Relaxed structures from a DFT study of the aqueous cleavage of the Ti-N bond of Ti(OH)3-NHTi(OH)3 (a cluster model of the oxidised surface of a nitride of Ti) by HF2⁻; 3 further explicit waters

They can include metastable forms and fragments. Learned potentials proposed many of the starting structures.

The reactants' complex (2 F, 14 H, 1 N, 9 O and 2 Ti atoms, charge -1, singlet), relaxed in B3LYP-D4 in a continuum of water:
28
pbc="F F F"
O -1.555 1.377 1.554
Ti -1.221 1.757 -0.154
O 0.5 2.037 -0.416
O -2.287 3.127 -0.718
N -1.724 0.09 -1.26
Ti -0.824 -1.737 -0.919
O 0.916 -1.549 -1.311
O -1.601 -2.939 -2.052
O -1.042 -2.114 0.776
F 0.636 -1.943 2.527
F 2.264 1.442 1.15
O 2.485 -1.156 0.744
O 1.372 0.806 -2.842
O 0.495 0.646 3.004
H -0.801 1.068 2.165
H 1.283 1.793 0.248
H -2.01 3.788 -1.374
H -2.74 -0.044 -1.163
H 1.575 -1.39 -0.551
H -2.275 -3.585 -1.785
H -0.334 -2.052 1.558
H 1.201 0.981 2.398
H 2.473 -0.173 0.881
H 1.881 -1.503 1.446
H 1.1 1.378 -2.097
H 1.258 -0.089 -2.463
H -1.567 0.322 -2.251
H 0.541 -0.34 2.905

The products' complex (2 F, 14 H, 1 N, 9 O and 2 Ti atoms, charge -1, singlet), relaxed in B3LYP-D4 in a continuum of water:
28
pbc="F F F"
O 4.292 -0.515 -0.081
Ti 2.5 -0.128 0.027
O 1.738 -0.098 -1.462
O 2.072 1.43 0.968
N 1.549 -1.694 1.085
Ti -1.822 0.374 1.492
O -1.274 -1.119 0.945
O -0.554 1.85 0.616
O -3.32 0.086 2.625
F -2.944 0.973 0.059
F -0.744 0.801 2.975
O -2.408 0.196 -2.492
O -0.589 -1.729 -1.636
O -0.182 1.83 -2.048
H 0.523 -1.526 1.115
H -4.007 -0.529 2.326
H 2.571 1.68 1.761
H 1.692 -2.607 0.642
H -0.884 -1.584 -0.703
H 0.4 1.771 0.88
H -1.815 -0.568 -2.298
H -0.526 1.904 -0.38
H 1.88 -1.775 2.052
H -2.719 0.471 -1.602
H 4.764 -0.749 -0.895
H 0.244 -1.213 -1.682
H -0.964 1.315 -2.355
H 0.528 1.154 -1.935

An intermediate (2 F, 14 H, 1 N, 9 O and 2 Ti atoms, charge -1, singlet), relaxed in B3LYP-D4 in a continuum of water:
28
pbc="F F F"
O -0.891 -1.82 -0.864
Ti -1.137 -1.041 0.616
O -2.306 -1.94 1.734
O -1.687 0.719 0.385
N 0.721 -0.935 1.488
Ti 1.683 0.981 1.46
O 3.279 0.688 1.772
O -0.451 1.708 -1.901
O 1.673 0.696 -0.619
F 1.412 2.778 0.997
F 0.9 1.241 3.165
O -1.737 2.006 2.831
O -1.262 -0.505 -3.209
O 1.704 -1.755 -1.679
H -0.616 -0.857 -3.84
H 1.775 -0.22 -1.004
H -1.378 1.214 -0.405
H 1.335 -1.615 1.03
H -1.143 -1.048 -2.386
H -0.744 0.99 -2.523
H 0.669 -1.218 2.472
H -0.439 2.535 -2.406
H -1.794 1.604 1.934
H -0.821 1.797 3.098
H 0.766 -1.915 -1.402
H -2.67 -2.819 1.546
H 2.232 -2.395 -1.178
H 0.924 1.125 -1.115

An intermediate (2 F, 14 H, 1 N, 9 O and 2 Ti atoms, charge -1, singlet), relaxed in B3LYP-D4 in a continuum of water:
28
pbc="F F F"
O 2.661 1.495 -1.635
Ti 1.229 0.459 -2.234
O 1.242 0.292 -3.884
O 1.132 -1.221 -1.358
N -0.528 1.4 -1.649
Ti -1.274 0.997 0.31
O -2.852 1.436 0.405
O -1.448 -0.911 -0.523
O -0.781 0.054 2.031
F -0.263 2.485 0.869
F -2.256 -1.533 3.108
O -2.766 -2.675 0.89
O 1.659 -0.82 1.379
O 2.42 1.833 1.078
H -0.396 2.416 -1.722
H -1.424 -0.634 2.51
H 1.281 -2.058 -1.824
H -1.26 1.17 -2.329
H 2.031 0.094 1.322
H -0.568 -1.269 -0.801
H 0.119 -0.37 1.92
H -1.933 -1.625 0.003
H -2.353 -3.552 0.882
H -2.596 -2.302 1.81
H 3.292 1.956 -2.207
H 1.511 -1.069 0.438
H 1.502 2.171 1.099
H 2.619 1.78 0.113
